Relaxed point defects in Al2O3 (R-3c)

Each is one defect in a periodic cell, named by the atoms that it adds and removes. Nearby atoms may have rearranged, and its site needn't be the most stable one. Unless it was free, the lattice is the bulk crystal's, which may come from another functional.

Co in place of one Al atom (Al31CoO48, charge +3, atomic moments summing to 2.8 μB), loosely relaxed in r2SCAN:
80
Lattice="-4.7591 -8.2431 0 -9.5183 0 0 -4.7591 -2.7477 -8.6635" pbc="T T T"
Al -9.551 -8.211 -8.456
Al -7.148 -4.175 -8.458
Al -11.852 -4.109 -8.451
Al -14.273 -8.243 -8.432
O -13.326 -9.631 -7.592
O -15.947 -8.369 -7.596
O -11.172 -8.375 -7.584
O -8.794 -6.768 -7.588
O -13.548 -6.729 -7.595
O -10.975 -5.487 -7.587
O -6.194 -5.493 -7.583
O -8.776 -4.238 -7.59
O -11.179 -2.62 -7.585
O -8.663 -9.656 -7.525
O -13.541 -4.158 -7.521
O -6.327 -2.68 -7.534
Al -11.89 -6.856 -6.742
Al -7.151 -6.87 -6.741
Al -9.505 -2.763 -6.743
Co -4.753 -2.748 -6.654
Al -16.594 -9.599 -6.252
Al -9.517 -5.498 -6.254
Al -11.939 -9.572 -6.247
Al -14.289 -5.551 -6.25
O -10.265 -9.758 -5.404
O -14.977 -9.734 -5.417
O -7.88 -8.156 -5.443
O -12.635 -8.109 -5.417
O -15.211 -6.889 -5.419
O -10.443 -6.874 -5.421
O -12.636 -5.586 -5.439
O -7.862 -5.612 -5.421
O -10.245 -4.005 -5.421
O -5.455 -4.013 -5.406
O -8.031 -2.751 -5.449
O -12.83 -2.717 -5.415
Al -14.276 -8.243 -4.562
Al -9.495 -8.209 -4.558
Al -11.877 -4.156 -4.556
Al -7.178 -4.124 -4.558
Al -11.895 -6.884 -4.087
Al -7.124 -6.864 -4.087
Al -9.529 -2.743 -4.085
Al -4.762 -2.751 -3.995
O -10.971 -8.261 -3.263
O -8.772 -6.985 -3.253
O -11.175 -5.399 -3.251
O -6.399 -5.374 -3.265
O -8.6 -4.109 -3.253
O -11.181 -2.86 -3.265
O -4.021 -1.259 -3.252
O -6.215 -8.248 -3.245
O -13.548 -6.98 -3.247
O -3.831 -4.131 -3.249
O -6.418 -2.863 -3.245
O -8.786 -1.263 -3.247
Al -9.515 -5.496 -2.43
Al -4.757 -5.498 -2.425
Al -7.14 -1.377 -2.42
Al -2.375 -1.377 -2.423
Al -14.277 -8.245 -1.932
Al -9.498 -8.247 -1.924
Al -11.906 -4.137 -1.923
Al -7.145 -4.103 -1.924
O -7.839 -8.36 -1.062
O -12.634 -8.332 -1.053
O -10.214 -6.766 -1.096
O -5.503 -6.778 -1.053
O -12.835 -5.519 -1.064
O -8.069 -5.466 -1.098
O -10.264 -4.259 -1.095
O -5.492 -4.235 -1.095
O -7.878 -2.61 -1.061
O -3.105 -2.645 -1.095
O -10.415 -1.379 -1.057
O -5.677 -1.369 -1.094
Al -11.834 -6.859 -0.298
Al -7.177 -6.821 -0.296
Al -9.539 -2.804 -0.293
Al -4.758 -2.748 -0.249

Fe in place of one Al atom (Al31FeO48, charge -1, atomic moments summing to 3.9 μB), loosely relaxed in r2SCAN:
80
Lattice="-4.7591 -8.2431 0 -9.5183 0 0 -4.7591 -2.7477 -8.6635" pbc="T T T"
Al -14.272 -8.243 -8.42
Al -9.514 -8.228 -8.427
Al -11.881 -4.131 -8.431
Al -7.155 -4.124 -8.426
O -13.391 -9.601 -7.579
O -8.492 -9.464 -7.62
O -11.162 -8.354 -7.583
O -15.887 -8.328 -7.579
O -13.542 -6.792 -7.579
O -8.78 -6.738 -7.585
O -10.969 -5.51 -7.585
O -6.218 -5.49 -7.579
O -13.485 -4.375 -7.622
O -8.808 -4.233 -7.585
O -11.17 -2.639 -7.582
O -6.573 -2.618 -7.631
Fe -4.73 -2.764 -6.85
Al -11.902 -6.88 -6.739
Al -7.127 -6.872 -6.739
Al -9.52 -2.739 -6.738
Al -16.675 -9.621 -6.26
Al -11.881 -9.637 -6.265
Al -9.517 -5.496 -6.26
Al -14.275 -5.481 -6.249
O -15.003 -9.728 -5.411
O -10.289 -9.696 -5.352
O -12.625 -8.137 -5.412
O -7.864 -8.122 -5.407
O -15.196 -6.874 -5.408
O -10.437 -6.868 -5.414
O -12.617 -5.614 -5.409
O -7.872 -5.612 -5.411
O -10.242 -4.016 -5.412
O -8.067 -2.753 -5.407
O -5.505 -4.093 -5.325
O -12.739 -2.717 -5.326
Al -14.275 -8.246 -4.577
Al -9.52 -8.246 -4.569
Al -11.889 -4.121 -4.563
Al -7.142 -4.13 -4.565
Al -4.755 -2.758 -4.156
Al -11.896 -6.872 -4.094
Al -7.137 -6.873 -4.092
Al -9.515 -2.747 -4.093
O -8.793 -6.978 -3.255
O -11.16 -5.384 -3.255
O -8.597 -4.129 -3.253
O -10.986 -8.231 -3.227
O -6.214 -8.246 -3.247
O -13.546 -6.982 -3.249
O -6.421 -5.406 -3.218
O -3.827 -4.119 -3.242
O -11.142 -2.859 -3.219
O -6.405 -2.868 -3.244
O -8.787 -1.262 -3.246
O -4.039 -1.262 -3.246
Al -9.516 -5.498 -2.406
Al -4.749 -5.492 -2.41
Al -7.136 -1.387 -2.412
Al -2.388 -1.372 -2.411
Al -14.276 -8.243 -1.918
Al -9.529 -8.247 -1.936
Al -11.893 -4.11 -1.934
Al -7.129 -4.131 -1.933
O -12.627 -8.357 -1.072
O -7.886 -8.356 -1.118
O -10.248 -6.757 -1.089
O -5.484 -6.759 -1.076
O -12.805 -5.479 -1.117
O -8.061 -5.499 -1.087
O -10.241 -4.236 -1.089
O -5.483 -4.233 -1.082
O -7.86 -2.654 -1.112
O -3.109 -2.634 -1.08
O -10.438 -1.373 -1.075
O -5.681 -1.379 -1.083
Al -7.156 -6.882 -0.244
Al -11.894 -6.842 -0.239
Al -9.503 -2.763 -0.242
Al -4.758 -2.749 -0.239

Fe in place of one Al atom (Al31FeO48, charge +3, atomic moments summing to 2 μB), loosely relaxed in r2SCAN:
80
Lattice="-4.7591 -8.2431 0 -9.5183 0 0 -4.7591 -2.7477 -8.6635" pbc="T T T"
Al -14.272 -8.246 -8.426
Al -9.55 -8.22 -8.448
Al -7.137 -4.17 -8.445
Al -11.857 -4.107 -8.446
O -13.326 -9.63 -7.595
O -15.947 -8.368 -7.598
O -11.174 -8.369 -7.578
O -8.793 -6.766 -7.582
O -13.546 -6.733 -7.597
O -10.975 -5.484 -7.586
O -6.194 -5.496 -7.58
O -8.776 -4.234 -7.591
O -11.174 -2.622 -7.576
O -8.65 -9.647 -7.536
O -13.542 -4.171 -7.534
O -6.351 -2.669 -7.539
Al -11.892 -6.858 -6.749
Al -7.144 -6.867 -6.746
Al -9.507 -2.757 -6.747
Fe -4.757 -2.75 -6.68
Al -16.609 -9.599 -6.257
Al -11.935 -9.585 -6.253
Al -14.284 -5.551 -6.254
Al -9.521 -5.501 -6.259
O -10.26 -9.753 -5.406
O -14.99 -9.733 -5.42
O -12.636 -8.122 -5.416
O -7.87 -8.147 -5.426
O -15.208 -6.886 -5.418
O -10.446 -6.875 -5.421
O -12.635 -5.601 -5.429
O -7.866 -5.608 -5.427
O -10.25 -4.011 -5.417
O -5.459 -4.013 -5.408
O -12.833 -2.722 -5.409
O -8.048 -2.748 -5.431
Al -14.277 -8.241 -4.561
Al -9.496 -8.208 -4.566
Al -11.887 -4.156 -4.567
Al -7.176 -4.119 -4.563
Al -11.896 -6.882 -4.096
Al -7.121 -6.866 -4.093
Al -9.515 -2.745 -4.093
Al -4.757 -2.748 -4
O -10.958 -8.256 -3.271
O -8.771 -6.979 -3.254
O -6.4 -5.368 -3.272
O -8.597 -4.109 -3.251
O -11.179 -2.857 -3.278
O -6.206 -8.24 -3.247
O -13.541 -6.981 -3.245
O -11.17 -5.394 -3.245
O -3.829 -4.131 -3.248
O -6.414 -2.855 -3.246
O -8.785 -1.261 -3.242
O -4.012 -1.257 -3.243
Al -9.511 -5.492 -2.422
Al -4.767 -5.504 -2.415
Al -7.14 -1.363 -2.412
Al -2.36 -1.371 -2.413
Al -9.5 -8.252 -1.922
Al -14.273 -8.247 -1.915
Al -11.913 -4.143 -1.919
Al -7.142 -4.106 -1.923
O -7.845 -8.36 -1.067
O -12.623 -8.347 -1.072
O -10.223 -6.766 -1.093
O -5.499 -6.766 -1.074
O -12.835 -5.522 -1.063
O -8.068 -5.475 -1.095
O -10.265 -4.254 -1.1
O -5.493 -4.233 -1.094
O -3.11 -2.65 -1.087
O -7.88 -2.617 -1.063
O -10.434 -1.385 -1.072
O -5.676 -1.372 -1.092
Al -11.853 -6.875 -0.286
Al -7.156 -6.829 -0.284
Al -9.544 -2.79 -0.284
Al -4.766 -2.748 -0.247

Fe in place of one Al atom (Al31FeO48, charge -3, atomic moments summing to 2.1 μB), loosely relaxed in r2SCAN:
80
Lattice="-4.7591 -8.2431 0 -9.5183 0 0 -4.7591 -2.7477 -8.6635" pbc="T T T"
Al -14.275 -8.248 -8.437
Al -9.523 -8.2 -8.416
Al -11.863 -4.136 -8.414
Al -7.167 -4.147 -8.416
O -13.425 -9.589 -7.598
O -8.432 -9.365 -7.603
O -15.862 -8.309 -7.597
O -11.172 -8.343 -7.582
O -13.539 -6.843 -7.599
O -8.769 -6.72 -7.593
O -10.951 -5.529 -7.591
O -6.22 -5.508 -7.581
O -13.41 -4.517 -7.592
O -8.825 -4.233 -7.591
O -11.156 -2.636 -7.582
O -6.703 -2.615 -7.605
Fe -4.746 -2.76 -7.228
Al -11.922 -6.885 -6.73
Al -7.113 -6.886 -6.731
Al -9.516 -2.719 -6.729
Al -9.516 -5.496 -6.274
Al -16.699 -9.64 -6.236
Al -11.852 -9.644 -6.235
Al -14.273 -5.451 -6.228
O -15.012 -9.732 -5.419
O -12.62 -8.141 -5.419
O -7.884 -8.106 -5.436
O -15.195 -6.864 -5.419
O -10.428 -6.861 -5.422
O -12.591 -5.61 -5.432
O -7.876 -5.605 -5.421
O -10.243 -4.024 -5.422
O -8.072 -2.779 -5.436
O -10.299 -9.666 -5.332
O -5.516 -4.094 -5.33
O -12.733 -2.736 -5.335
Al -9.521 -8.244 -4.575
Al -11.893 -4.119 -4.573
Al -7.136 -4.127 -4.572
Al -14.274 -8.245 -4.406
Al -4.757 -2.749 -4.254
Al -11.903 -6.872 -4.11
Al -7.132 -6.877 -4.109
Al -9.512 -2.742 -4.11
O -6.291 -8.25 -3.339
O -8.796 -6.969 -3.268
O -13.514 -6.911 -3.341
O -11.151 -5.382 -3.268
O -8.599 -4.138 -3.268
O -3.834 -4.12 -3.259
O -6.406 -2.862 -3.257
O -8.744 -1.327 -3.34
O -4.03 -1.263 -3.258
O -10.973 -8.218 -3.232
O -6.43 -5.399 -3.23
O -11.143 -2.874 -3.233
Al -4.739 -5.555 -2.454
Al -7.195 -1.36 -2.454
Al -2.336 -1.332 -2.455
Al -9.516 -5.497 -2.422
Al -9.525 -8.269 -1.958
Al -11.914 -4.101 -1.958
Al -7.11 -4.115 -1.957
O -7.879 -8.35 -1.13
O -12.518 -8.333 -1.106
O -10.231 -6.758 -1.102
O -5.552 -6.678 -1.094
O -12.805 -5.484 -1.13
O -8.066 -5.484 -1.104
O -10.252 -4.25 -1.103
O -5.48 -4.221 -1.085
O -7.865 -2.652 -1.128
O -3.122 -2.64 -1.088
O -10.476 -1.472 -1.1
O -5.671 -1.384 -1.086
Al -14.272 -8.245 -0.793
Al -4.757 -2.745 -0.257
Al -7.216 -6.859 -0.215
Al -11.85 -6.806 -0.215
Al -9.488 -2.824 -0.212

Fe in place of one Al atom (Al31FeO48, charge -2, atomic moments summing to 2.9 μB), loosely relaxed in r2SCAN:
80
Lattice="-4.7591 -8.2431 0 -9.5183 0 0 -4.7591 -2.7477 -8.6635" pbc="T T T"
Al -14.275 -8.246 -8.421
Al -9.515 -8.239 -8.413
Al -11.893 -4.125 -8.412
Al -7.139 -4.124 -8.412
O -13.411 -9.594 -7.583
O -8.449 -9.416 -7.633
O -15.872 -8.317 -7.583
O -11.165 -8.348 -7.583
O -13.54 -6.825 -7.585
O -8.776 -6.734 -7.583
O -10.959 -5.517 -7.582
O -6.22 -5.5 -7.581
O -13.444 -4.463 -7.633
O -8.811 -4.235 -7.582
O -11.163 -2.64 -7.582
O -6.651 -2.611 -7.633
Fe -4.754 -2.751 -6.969
Al -11.915 -6.882 -6.74
Al -7.117 -6.882 -6.738
Al -9.517 -2.727 -6.738
Al -16.72 -9.65 -6.263
Al -11.834 -9.657 -6.262
Al -9.516 -5.497 -6.262
Al -14.271 -5.423 -6.263
O -15.013 -9.729 -5.409
O -12.622 -8.142 -5.409
O -7.86 -8.12 -5.402
O -15.191 -6.863 -5.409
O -10.436 -6.861 -5.408
O -12.615 -5.622 -5.402
O -7.873 -5.611 -5.407
O -10.24 -4.018 -5.408
O -8.073 -2.751 -5.402
O -10.307 -9.656 -5.299
O -5.519 -4.104 -5.298
O -12.724 -2.732 -5.3
Al -14.275 -8.244 -4.589
Al -9.516 -8.237 -4.561
Al -11.891 -4.126 -4.561
Al -7.143 -4.125 -4.561
Al -4.759 -2.749 -4.215
Al -11.899 -6.876 -4.096
Al -7.129 -6.872 -4.096
Al -9.519 -2.743 -4.096
O -8.792 -6.973 -3.258
O -11.157 -5.384 -3.259
O -8.599 -4.132 -3.259
O -10.992 -8.217 -3.204
O -6.212 -8.246 -3.245
O -13.548 -6.983 -3.246
O -6.423 -5.413 -3.205
O -3.827 -4.115 -3.241
O -11.134 -2.858 -3.206
O -6.405 -2.87 -3.24
O -8.788 -1.26 -3.246
O -4.039 -1.259 -3.241
Al -9.516 -5.497 -2.405
Al -4.744 -5.486 -2.408
Al -7.135 -1.392 -2.407
Al -2.393 -1.37 -2.407
Al -9.533 -8.251 -1.936
Al -14.275 -8.244 -1.909
Al -11.893 -4.104 -1.937
Al -7.121 -4.134 -1.936
O -12.625 -8.358 -1.07
O -7.892 -8.353 -1.131
O -10.249 -6.755 -1.094
O -5.485 -6.759 -1.072
O -12.8 -5.474 -1.133
O -8.061 -5.503 -1.094
O -10.239 -4.235 -1.095
O -5.479 -4.236 -1.077
O -7.856 -2.664 -1.133
O -3.109 -2.633 -1.077
O -10.438 -1.375 -1.072
O -5.682 -1.38 -1.077
Al -7.169 -6.885 -0.234
Al -11.893 -6.834 -0.235
Al -9.486 -2.771 -0.235
Al -4.757 -2.748 -0.233

Fe in place of one Al atom (Al31FeO48, atomic moments summing to 1 μB), relaxed in r2SCAN:
80
Lattice="-4.7591 -8.2431 0 -9.5183 0 0 -4.7591 -2.7477 -8.6635" pbc="T T T"
Al -14.275 -8.244 -8.428
Al -9.521 -8.24 -8.423
Al -11.889 -4.121 -8.424
Al -7.138 -4.13 -8.423
O -13.359 -9.617 -7.587
O -8.57 -9.577 -7.586
O -11.167 -8.356 -7.583
O -15.92 -8.35 -7.587
O -13.544 -6.765 -7.587
O -8.785 -6.754 -7.583
O -10.971 -5.5 -7.583
O -6.213 -5.497 -7.583
O -13.521 -4.276 -7.585
O -8.791 -4.234 -7.582
O -11.168 -2.635 -7.583
O -6.455 -2.638 -7.586
Al -11.896 -6.873 -6.741
Al -7.133 -6.87 -6.741
Fe -4.757 -2.75 -6.698
Al -9.517 -2.747 -6.741
Al -16.659 -9.615 -6.268
Al -11.895 -9.623 -6.268
Al -14.271 -5.494 -6.268
Al -9.516 -5.497 -6.261
O -15.006 -9.73 -5.417
O -10.258 -9.717 -5.395
O -12.624 -8.136 -5.417
O -7.864 -8.131 -5.415
O -15.195 -6.869 -5.417
O -10.437 -6.87 -5.416
O -12.623 -5.612 -5.415
O -7.866 -5.609 -5.416
O -10.245 -4.013 -5.416
O -5.49 -4.03 -5.395
O -12.801 -2.744 -5.396
O -8.061 -2.749 -5.416
Al -14.275 -8.244 -4.576
Al -9.507 -8.231 -4.568
Al -11.889 -4.138 -4.568
Al -7.153 -4.121 -4.568
Al -11.897 -6.876 -4.094
Al -7.13 -6.868 -4.094
Al -9.52 -2.745 -4.094
Al -4.757 -2.749 -4.074
O -10.972 -8.246 -3.25
O -8.784 -6.979 -3.252
O -11.167 -5.388 -3.252
O -6.407 -5.383 -3.251
O -8.597 -4.121 -3.252
O -11.168 -2.86 -3.251
O -6.214 -8.243 -3.25
O -13.545 -6.983 -3.249
O -3.835 -4.125 -3.248
O -6.409 -2.859 -3.248
O -8.789 -1.263 -3.25
O -4.025 -1.262 -3.248
Al -9.516 -5.497 -2.409
Al -4.756 -5.499 -2.406
Al -7.139 -1.375 -2.406
Al -2.375 -1.374 -2.406
Al -14.275 -8.244 -1.923
Al -9.515 -8.245 -1.925
Al -11.897 -4.123 -1.925
Al -7.136 -4.122 -1.926
O -12.623 -8.357 -1.084
O -7.866 -8.356 -1.087
O -10.244 -6.76 -1.089
O -5.487 -6.759 -1.084
O -12.817 -5.496 -1.088
O -8.058 -5.495 -1.089
O -10.245 -4.236 -1.089
O -5.486 -4.234 -1.085
O -7.865 -2.639 -1.088
O -3.107 -2.639 -1.086
O -10.438 -1.377 -1.084
O -5.677 -1.375 -1.086
Al -11.892 -6.869 -0.249
Al -7.14 -6.868 -0.249
Al -9.516 -2.753 -0.249
Al -4.757 -2.749 -0.242

Fe in place of one Al atom (Al31FeO48, charge +2, atomic moments summing to 2.9 μB), loosely relaxed in r2SCAN:
80
Lattice="-4.7591 -8.2431 0 -9.5183 0 0 -4.7591 -2.7477 -8.6635" pbc="T T T"
Al -9.551 -8.216 -8.452
Al -7.142 -4.168 -8.452
Al -11.854 -4.106 -8.451
Al -14.274 -8.245 -8.433
O -13.33 -9.631 -7.593
O -15.947 -8.367 -7.596
O -11.175 -8.371 -7.579
O -8.796 -6.767 -7.586
O -13.547 -6.732 -7.595
O -10.977 -5.486 -7.588
O -6.196 -5.497 -7.579
O -8.774 -4.237 -7.587
O -11.176 -2.62 -7.579
O -8.652 -9.647 -7.537
O -13.54 -4.172 -7.535
O -6.352 -2.67 -7.539
Al -11.888 -6.858 -6.743
Al -7.151 -6.87 -6.743
Al -9.508 -2.763 -6.743
Fe -4.755 -2.749 -6.681
Al -16.601 -9.596 -6.254
Al -11.939 -9.582 -6.253
Al -14.283 -5.551 -6.253
Al -9.517 -5.496 -6.26
O -10.259 -9.754 -5.407
O -14.985 -9.732 -5.417
O -12.634 -8.117 -5.417
O -7.871 -8.148 -5.43
O -15.206 -6.885 -5.418
O -10.44 -6.873 -5.422
O -12.634 -5.598 -5.429
O -7.862 -5.61 -5.422
O -10.247 -4.008 -5.422
O -5.459 -4.01 -5.408
O -12.831 -2.723 -5.41
O -8.042 -2.747 -5.431
Al -14.275 -8.244 -4.558
Al -9.494 -8.209 -4.559
Al -11.877 -4.16 -4.559
Al -7.18 -4.122 -4.558
Al -11.897 -6.881 -4.091
Al -7.126 -6.867 -4.091
Al -9.524 -2.742 -4.09
Al -4.758 -2.749 -3.993
O -10.964 -8.259 -3.27
O -6.401 -5.369 -3.27
O -11.184 -2.863 -3.27
O -6.214 -8.244 -3.246
O -13.546 -6.983 -3.246
O -8.773 -6.982 -3.25
O -11.174 -5.396 -3.249
O -8.602 -4.111 -3.249
O -3.835 -4.134 -3.249
O -6.418 -2.858 -3.247
O -8.788 -1.262 -3.246
O -4.017 -1.258 -3.249
Al -9.516 -5.497 -2.424
Al -4.763 -5.507 -2.415
Al -7.142 -1.366 -2.415
Al -2.365 -1.377 -2.415
Al -14.276 -8.244 -1.922
Al -9.498 -8.247 -1.922
Al -11.907 -4.136 -1.922
Al -7.143 -4.105 -1.922
O -7.842 -8.358 -1.063
O -12.624 -8.345 -1.071
O -10.221 -6.765 -1.094
O -5.496 -6.764 -1.072
O -12.83 -5.517 -1.064
O -8.066 -5.474 -1.094
O -10.261 -4.255 -1.094
O -5.492 -4.232 -1.092
O -7.878 -2.616 -1.063
O -3.107 -2.646 -1.092
O -10.428 -1.381 -1.071
O -5.672 -1.372 -1.093
Al -11.849 -6.873 -0.289
Al -7.156 -6.83 -0.288
Al -9.543 -2.788 -0.289
Al -4.757 -2.749 -0.246

Fe in place of one Al atom (Al75FeO114, charge +1, atomic moments summing to 1.9 μB), relaxed in r2SCAN:
190
Lattice="7.1387 9.6169 4.3317 11.8978 -1.3738 -4.3317 -4.7591 10.9908 -4.3317" pbc="T T T"
O 7.871 8.154 -7.557
O 5.512 9.708 -7.566
O 8.046 11.001 -7.561
Fe 7.141 9.612 -6.667
Al 7.139 6.84 -6.26
Al 4.738 11.003 -6.263
Al 9.544 11.009 -6.271
O 8.789 4.237 -5.42
O 6.217 5.493 -5.416
O 10.974 5.498 -5.415
O 4.034 6.761 -5.416
O 8.784 6.766 -5.419
O 6.422 8.344 -5.401
O 1.655 8.356 -5.414
O 11.162 8.356 -5.416
O 3.849 9.619 -5.419
O 8.59 9.636 -5.411
O 1.656 10.878 -5.42
O 6.404 10.87 -5.404
O 11.169 10.88 -5.417
O 4.032 12.475 -5.416
O 8.788 12.468 -5.419
O 6.22 13.734 -5.416
O 10.975 13.736 -5.42
O 8.79 14.998 -5.414
Al 7.14 4.117 -4.57
Al 11.9 4.126 -4.574
Al 0.003 8.24 -4.574
Al 4.73 8.243 -4.559
Al 9.532 8.216 -4.558
Al 2.378 12.365 -4.57
Al 7.157 12.391 -4.56
Al 11.901 12.366 -4.571
Al 9.515 16.485 -4.574
Al 11.884 1.388 -4.099
Al 4.76 5.492 -4.09
Al 9.517 5.486 -4.09
Al -2.358 9.627 -4.106
Al 2.374 9.623 -4.09
Al 11.9 9.618 -4.092
Al 4.758 13.74 -4.091
Al 9.528 13.741 -4.091
Al 11.894 17.835 -4.104
Al 7.135 9.616 -4.024
O 8.077 -0.014 -3.256
O 12.625 2.856 -3.25
O 10.441 4.118 -3.251
O 3.111 5.386 -3.25
O 5.493 6.989 -3.259
O 8.061 8.239 -3.25
O -1.464 8.251 -3.251
O 0.726 9.507 -3.251
O 10.236 9.505 -3.263
O 7.872 11.103 -3.251
O 12.627 11.102 -3.25
O 5.688 12.355 -3.261
O -1.661 13.627 -3.256
O 3.11 13.625 -3.25
O 10.25 15.225 -3.251
O 15.011 15.24 -3.256
O 10.256 17.749 -3.25
O 10.245 1.25 -3.245
O 7.871 2.855 -3.249
O 5.684 4.121 -3.25
O 7.869 5.382 -3.249
O 12.627 5.383 -3.249
O 0.727 6.983 -3.248
O 10.245 6.976 -3.248
O 3.299 8.247 -3.249
O 12.818 8.245 -3.25
O 5.483 9.507 -3.248
O -1.657 11.109 -3.247
O 3.108 11.102 -3.248
O 0.92 12.364 -3.249
O 10.442 12.366 -3.248
O 7.874 13.627 -3.249
O 12.629 13.63 -3.249
O 5.489 15.221 -3.25
O 8.064 16.487 -3.248
O 12.831 16.486 -3.248
Al 4.763 2.748 -2.409
Al 9.519 2.752 -2.405
Al 14.274 2.755 -2.409
Al -2.372 6.87 -2.409
Al 2.378 6.867 -2.407
Al 7.139 6.861 -2.401
Al 11.902 6.869 -2.406
Al 0.005 10.99 -2.406
Al 4.753 10.995 -2.4
Al 9.525 10.994 -2.401
Al 14.276 10.992 -2.409
Al 2.38 15.109 -2.409
Al 7.139 15.115 -2.407
Al 11.894 15.108 -2.405
Al 9.517 19.227 -2.408
Al 4.765 0.001 -1.931
Al 2.382 4.123 -1.924
Al 7.139 4.119 -1.923
Al 11.898 4.123 -1.927
Al 0.001 8.244 -1.927
Al 4.757 8.244 -1.915
Al 9.519 8.241 -1.915
Al 14.278 8.243 -1.924
Al 2.379 12.366 -1.924
Al 7.141 12.366 -1.916
Al 11.901 12.364 -1.924
Al 16.656 12.368 -1.931
Al -0.002 16.481 -1.933
Al 4.76 16.485 -1.924
Al 9.519 16.485 -1.927
O 4.036 1.484 -1.085
O 1.455 2.743 -1.075
O 6.22 2.747 -1.083
O -0.732 4.01 -1.082
O 4.031 4.007 -1.082
O 8.791 4.009 -1.084
O 1.65 5.607 -1.084
O 6.41 5.608 -1.085
O 11.17 5.607 -1.084
O 15.931 5.603 -1.084
O 3.838 6.87 -1.085
O 8.596 6.867 -1.081
O 13.358 6.868 -1.083
O 1.65 8.132 -1.084
O 6.411 8.132 -1.084
O 11.169 8.132 -1.085
O 15.939 8.13 -1.074
O 4.03 9.731 -1.08
O 8.79 9.729 -1.085
O 13.554 9.728 -1.081
O 1.457 10.99 -1.084
O 6.217 10.99 -1.084
O 10.976 10.988 -1.086
O 15.736 10.996 -1.085
O 4.033 12.253 -1.085
O 8.792 12.252 -1.082
O 13.55 12.254 -1.083
O 1.65 13.848 -1.083
O 6.411 13.849 -1.086
O 11.17 13.85 -1.084
O 3.836 15.114 -1.081
O 8.597 15.113 -1.084
O 1.646 16.369 -1.086
O 6.411 16.377 -1.083
O 4.026 17.979 -1.073
O 6.219 19.237 -1.084
Al 2.397 1.375 -0.262
Al 16.653 9.633 -0.266
Al 2.368 17.839 -0.267
Al 4.759 5.495 -0.244
Al 9.52 5.494 -0.24
Al 2.379 9.617 -0.24
Al 7.14 9.617 -0.24
Al 11.901 9.616 -0.243
Al 4.761 13.74 -0.243
Al 9.52 13.739 -0.24
Al 4.764 2.75 0.237
Al 2.38 6.871 0.24
Al 7.14 6.868 0.243
Al 11.898 6.868 0.241
Al 4.759 10.991 0.244
Al 9.52 10.992 0.243
Al 14.277 10.991 0.238
Al 2.38 15.107 0.238
Al 7.14 15.112 0.24
O 5.487 4.232 1.081
O 3.301 5.496 1.082
O 8.062 5.496 1.086
O 5.49 6.758 1.083
O 10.247 6.757 1.085
O 3.109 8.356 1.085
O 7.867 8.356 1.086
O 12.629 8.354 1.083
O 5.685 9.617 1.087
O 10.441 9.617 1.083
O 3.109 10.879 1.086
O 7.868 10.877 1.086
O 12.632 10.877 1.081
O 5.49 12.476 1.083
O 10.248 12.476 1.085
O 3.303 13.741 1.082
O 8.063 13.739 1.085
O 5.489 15.002 1.083
Al 4.76 8.242 1.918
Al 9.52 8.243 1.917
Al 7.14 12.366 1.919
Al 7.141 9.617 2.407
O 6.222 8.239 3.258
O 8.791 9.509 3.257
O 6.41 11.101 3.256
